Relaxed surfaces of LaMo6Te8 (R-3)

Miller indices refer to the conventional cell with roughly a = 10.2 Å, c = 12.8 Å. A slab's termination, or an adsorbate's site, needn't be the most stable one. Unless it was free, the lattice is the bulk crystal's, which may come from another functional.

A (11-20) slab (3 La, 18 Mo and 24 Te atoms), relaxed in r2SCAN:
45
Lattice="7.2738 0 0 0.3023 10.3887 0 0 0 32.3056" pbc="T T F"
Te 4.634 5.873 7.79
Te 1.075 5.66 9.039
Mo 3.367 4.175 9.477
Te 5.631 2.551 9.644
Mo 3.406 6.707 10.083
Mo 5.635 5.251 10.317
Te 1.934 2.38 10.849
Te 5.698 7.965 10.778
La 7.075 0.131 11.503
Mo 2.069 5.053 11.639
Mo 4.258 3.523 11.9
Te 2.096 7.854 12.242
Mo 4.417 6.191 12.509
Te 4.381 0.794 12.934
Te 6.649 4.535 12.896
Te 2.977 4.501 14.237
Te 0.817 0.749 14.396
Mo 3.34 9.444 14.575
Te 5.668 7.791 14.684
Mo 3.238 1.683 15.345
Mo 5.388 0.098 15.445
Te 1.994 7.69 16.088
Te 5.582 2.698 16.218
La 0.151 5.194 16.153
Mo 2.188 10.291 16.86
Mo 4.338 8.706 16.961
Te 1.908 2.598 17.621
Mo 4.236 0.944 17.731
Te 6.759 9.64 17.91
Te 4.599 5.887 18.069
Te 0.927 5.854 19.41
Te 3.195 9.595 19.372
Mo 3.159 4.197 19.797
Te 5.48 2.535 20.064
Mo 3.318 6.866 20.405
Mo 5.507 5.336 20.667
La 0.501 10.257 20.803
Te 1.878 2.423 21.528
Te 5.642 8.008 21.457
Mo 1.941 5.137 21.989
Mo 4.17 3.681 22.222
Te 1.945 7.838 22.661
Mo 4.21 6.214 22.829
Te 6.501 4.728 23.267
Te 2.942 4.515 24.516

A (10-11) slab (4 La, 24 Mo and 32 Te atoms), relaxed in r2SCAN with the first 22 atoms held:
60
Lattice="7.2738 0 0 0.3023 14.5445 0 0 0 30.1815" pbc="T T F"
Te 6.587 1.912 12.3
Te 6.738 9.184 12.3
Mo 4.362 3.309 13.233
Mo 4.513 10.581 13.233
Te 2.922 0.929 13.271
Te 5.743 5.624 13.331
Te 3.073 8.201 13.271
Te 5.894 12.897 13.331
Te 2.048 4.613 14.273
Te 2.199 11.885 14.273
La 0.151 0.148 15.091
La 0.302 7.42 15.091
Te 5.679 2.956 15.909
Te 5.83 10.228 15.909
Te 1.985 1.944 16.85
Mo 3.366 4.26 16.949
Te 4.806 6.639 16.911
Te 2.136 9.216 16.85
Mo 3.517 11.532 16.949
Te 4.957 13.912 16.911
Te 1.141 5.657 17.881
Te 1.292 12.929 17.881
Te 5.472 3.197 8.485
Te 5.611 10.188 8.629
Te 2.074 2.147 9.058
La 6.852 0.615 9.487
Te 1.957 9.022 9.477
Te 4.502 13.747 9.583
Mo 3.329 4.35 9.743
Te 4.759 6.624 9.724
Mo 3.363 11.279 9.697
Te 1.105 12.542 10.519
Te 1.032 5.553 10.555
Mo 4.17 2.039 10.819
Mo 4.337 9.22 10.906
Mo 5.642 4.312 11.041
Mo 5.685 11.535 11.015
Mo 2.045 3.225 11.78
Mo 2.146 10.371 11.881
Mo 3.403 5.538 12.023
Mo 3.5 12.738 12.002
Mo 4.325 2.03 18.158
Mo 4.53 9.374 18.179
Mo 5.884 11.741 18.3
Mo 5.682 4.343 18.402
Mo 2.085 3.256 19.14
Mo 2.345 10.578 19.166
Mo 3.693 12.893 19.276
Mo 3.557 5.529 19.362
Te 6.695 2.016 19.627
Te 6.925 9.571 19.662
Mo 4.399 3.218 20.438
Te 2.968 0.945 20.457
Mo 4.667 10.834 20.485
Te 3.527 8.366 20.598
La 0.875 6.953 20.694
Te 6.073 13.09 20.705
Te 5.654 5.421 21.123
Te 2.419 11.925 21.553
Te 2.256 4.372 21.696

A (11-23) slab (4 La, 24 Mo and 32 Te atoms), relaxed in r2SCAN with the first 29 atoms held:
60
Lattice="7.2738 0 0 -0.1512 16.1283 0 0 0 30.5495" pbc="T T F"
Te 2.468 14.961 12.08
Mo 3.875 1.391 12.206
Te 5.226 3.823 12.39
Te 0.536 9.704 12.379
Te 1.531 2.536 12.894
Mo 3.908 6.388 13.229
Mo 5.115 8.791 13.341
Mo 1.554 7.537 13.93
Mo 2.761 9.94 14.042
Te 5.138 13.793 14.377
Te 6.133 6.624 14.892
Te 1.443 12.506 14.881
Mo 2.794 14.937 15.065
Te 4.201 1.367 15.192
La 6.971 3.346 15.275
Te 2.468 5.324 15.358
Mo 3.724 7.883 15.484
Te 0.536 0.067 15.658
Te 5.075 10.314 15.668
Te 1.38 9.027 16.173
Mo 3.757 12.88 16.507
Mo 4.964 15.282 16.619
Mo 1.403 14.029 17.209
Mo 2.761 0.303 17.321
Te 5.138 4.156 17.655
Te 1.443 2.869 18.16
Te 5.982 13.116 18.17
Mo 2.794 5.3 18.344
Te 4.05 7.859 18.47
Te 5.332 0.399 7.718
Te 4.073 4.125 8.206
Mo 3.039 1.602 8.527
Te 1.634 15.28 8.536
Te 0.661 2.792 8.844
Mo 5.202 2.103 9.931
La 6.451 5.174 9.867
Mo 3.85 15.925 10.01
Mo 2.877 3.342 10.638
Mo 1.662 0.933 10.682
Te 5.206 7.666 10.871
Te 1.749 6.059 11.49
Te 6.262 0.018 11.566
Mo 2.926 8.507 11.888
Te 4.123 11.043 11.889
La -0.103 12.975 12.195
La 6.642 9.873 18.358
Te 2.376 11.82 18.695
Mo 3.54 14.372 18.702
Te 5.032 0.601 18.999
Te 0.431 6.672 19.045
Te 1.279 15.492 19.57
Mo 3.771 3.199 19.733
Mo 5.029 5.621 19.889
Mo 1.461 4.402 20.526
Mo 2.702 6.748 20.611
Te 6.045 3.477 21.385
Te 2.469 2.253 21.92
Mo 3.66 4.733 21.957
Te 4.934 7.172 22.164
Te 1.367 5.973 22.816
